Relaxed structures from a DFT study of gaseous Y(SH); name: (sulfanyl)yttrium

They can include metastable forms and fragments. An ion may have rearranged or come apart. Learned potentials proposed many of the starting structures.

The neutral form of Y(SH) (1 H, 1 S and 1 Y atoms, singlet), relaxed in ωB97X-D3(BJ):
3
pbc="F F F"
Y 0.562 -1.104 1.202
S -0.827 0.256 -0.338
H 0.265 0.847 -0.864

The cation of Y(SH) (1 H, 1 S and 1 Y atoms, charge +1, doublet), relaxed in ωB97X-D3(BJ):
3
pbc="F F F"
Y 0.543 -1.095 1.174
S -0.805 0.239 -0.309
H 0.261 0.856 -0.865

The anion of Y(SH) (1 H, 1 S and 1 Y atoms, charge -1, doublet), relaxed in ωB97X-D3(BJ):
3
pbc="F F F"
Y 0.595 -1.138 1.223
S -0.863 0.289 -0.366
H 0.267 0.849 -0.857
